Relaxed surfaces of Ba3Cu2O6 (I4/mmm)

Miller indices refer to the conventional cell with roughly a = 4.0 Å, c = 21.7 Å. A slab's termination, or an adsorbate's site, needn't be the most stable one. Unless it was free, the lattice is the bulk crystal's, which may come from another functional.

A (001) slab (6 Ba, 4 Cu and 12 O atoms), relaxed in RPBE:
22
Lattice="5.7266 0 0 0 5.7243 0 0 0 24.2494" pbc="T T F"
O 0 0 7.925
O 2.863 2.862 7.925
Ba 2.863 0 8.245
Ba 0 2.862 8.245
Cu 0 0 9.902
Cu 2.863 2.862 9.902
O 1.432 1.431 10.203
O 4.295 1.431 10.203
O 1.432 4.293 10.203
O 4.295 4.293 10.203
Ba 2.863 0 12.125
Ba 0 2.862 12.125
O 1.432 1.431 14.046
O 4.295 1.431 14.046
O 1.432 4.293 14.046
O 4.295 4.293 14.046
Cu 0 0 14.348
Cu 2.863 2.862 14.348
Ba 2.863 0 16.005
Ba 0 2.862 16.005
O 0 0 16.325
O 2.863 2.862 16.325

A (001) slab with H added as an adsorbate (6 Ba, 4 Cu, 1 H and 12 O atoms, net moment 1 μB), relaxed in RPBE with the first 12 atoms held:
23
Lattice="0 5.7243 0 -5.7266 0 0 0 0 24.2494" pbc="T T F"
O 0 0 6.675
O -2.863 2.862 6.675
Ba -2.863 0 6.995
Ba 0 2.862 6.995
Cu 0 0 8.652
Cu -2.863 2.862 8.652
O -4.295 1.431 8.953
O -1.432 1.431 8.953
O -4.295 4.293 8.953
O -1.432 4.293 8.953
Ba -2.863 0 10.875
Ba 0 2.862 10.875
Cu 0 0 12.825
O -4.34 1.386 12.815
O -1.387 1.386 12.815
O -4.34 4.338 12.815
O -1.387 4.338 12.815
Cu -2.861 2.862 13.124
Ba -2.864 0 14.749
Ba -5.725 2.862 14.749
O -2.862 2.862 15.049
O -5.721 0 15.758
H -5.723 -0.001 16.73

A (001) slab with OH added as an adsorbate (6 Ba, 4 Cu, 1 H and 13 O atoms, net moment 1 μB), relaxed in RPBE with the first 12 atoms held:
24
Lattice="0 5.7243 0 -5.7266 0 0 0 0 24.2494" pbc="T T F"
O 0 0 6.675
O -2.863 2.862 6.675
Ba -2.863 0 6.995
Ba 0 2.862 6.995
Cu 0 0 8.652
Cu -2.863 2.862 8.652
O -4.295 1.431 8.953
O -1.432 1.431 8.953
O -4.295 4.293 8.953
O -1.432 4.293 8.953
Ba -2.863 0 10.875
Ba 0 2.862 10.875
O -4.338 1.387 12.804
O -1.39 1.385 12.81
O -4.341 4.335 12.81
O -1.385 4.339 12.839
Cu -0.002 5.722 12.829
Cu -2.859 2.865 13.115
Ba 0 2.819 14.75
Ba -2.906 5.724 14.75
O -2.856 2.867 15.035
O -0.002 5.721 15.622
O -5.138 0.588 16.886
H -5.628 0.1 17.57

A (001) slab with OH added as an adsorbate (6 Ba, 4 Cu, 1 H and 13 O atoms, net moment 1 μB), relaxed in RPBE with the first 12 atoms held:
24
Lattice="0 5.7243 0 -5.7266 0 0 0 0 24.2494" pbc="T T F"
O 0 0 6.675
O -2.863 2.862 6.675
Ba -2.863 0 6.995
Ba 0 2.862 6.995
Cu 0 0 8.652
Cu -2.863 2.862 8.652
O -4.295 1.431 8.953
O -1.432 1.431 8.953
O -4.295 4.293 8.953
O -1.432 4.293 8.953
Ba -2.863 0 10.875
Ba 0 2.862 10.875
Cu -5.725 0 12.826
O -4.338 1.385 12.825
O -1.385 1.387 12.802
O -4.338 4.34 12.825
O -1.385 4.337 12.802
Cu -2.867 2.862 13.114
Ba -2.818 0 14.741
Ba -5.725 2.862 14.754
O -2.859 2.862 15.035
O -5.66 0 15.603
O -0.65 0 16.937
H -5.631 0 17.562

A (001) slab (6 Ba, 4 Cu and 12 O atoms), relaxed in RPBE with the first 12 atoms held:
22
Lattice="0 5.7243 0 -5.7266 0 0 0 0 24.2494" pbc="T T F"
O 0 0 6.675
O -2.863 2.862 6.675
Ba -2.863 0 6.995
Ba 0 2.862 6.995
Cu 0 0 8.652
Cu -2.863 2.862 8.652
O -4.295 1.431 8.953
O -1.432 1.431 8.953
O -4.295 4.293 8.953
O -1.432 4.293 8.953
Ba -2.863 0 10.875
Ba 0 2.862 10.875
O -4.3 1.425 12.796
O -1.436 1.43 12.796
O -4.296 4.288 12.796
O -1.433 4.291 12.795
Cu -2.867 2.858 13.097
Cu -0.003 5.72 13.098
Ba -0.005 2.857 14.753
Ba -2.868 5.719 14.753
O -2.867 2.857 15.072
O -0.004 5.719 15.072

A (001) slab with C added as an adsorbate (6 Ba, 1 C, 4 Cu and 12 O atoms, net moment 2.3 μB), relaxed in RPBE with the first 12 atoms held:
23
Lattice="0 5.7243 0 -5.7266 0 0 0 0 24.2494" pbc="T T F"
O 0 0 6.675
O -2.863 2.862 6.675
Ba -2.863 0 6.995
Ba 0 2.862 6.995
Cu 0 0 8.652
Cu -2.863 2.862 8.652
O -4.295 1.431 8.953
O -1.432 1.431 8.953
O -4.295 4.293 8.953
O -1.432 4.293 8.953
Ba -2.863 0 10.875
Ba 0 2.862 10.875
O -4.299 1.436 12.775
O -1.428 1.436 12.775
O -4.299 4.288 12.775
O -1.428 4.288 12.775
Cu 0 0 13.08
Cu -2.863 2.862 13.074
Ba -2.863 0 14.835
Ba 0 2.862 14.804
O 0 0 15.014
O -2.863 2.862 15.023
C -2.863 0 17.996

A (001) slab with C added as an adsorbate (6 Ba, 1 C, 4 Cu and 12 O atoms, net moment 0.1 μB), relaxed in RPBE with the first 12 atoms held:
23
Lattice="0 5.7243 0 -5.7266 0 0 0 0 24.2494" pbc="T T F"
O 0 0 6.675
O -2.863 2.862 6.675
Ba -2.863 0 6.995
Ba 0 2.862 6.995
Cu 0 0 8.652
Cu -2.863 2.862 8.652
O -4.295 1.431 8.953
O -1.432 1.431 8.953
O -4.295 4.293 8.953
O -1.432 4.293 8.953
Ba -2.863 0 10.875
Ba 0 2.862 10.875
Cu -0.001 0 12.846
O -4.354 1.374 12.909
O -1.375 1.375 12.91
O -4.354 4.352 12.908
O -1.373 4.353 12.909
Cu -2.865 2.861 13.183
Ba -2.865 0 14.622
Ba 0 2.863 14.621
O -2.869 2.866 15.202
O -0.054 0.126 17.806
C -0.061 0.191 18.947
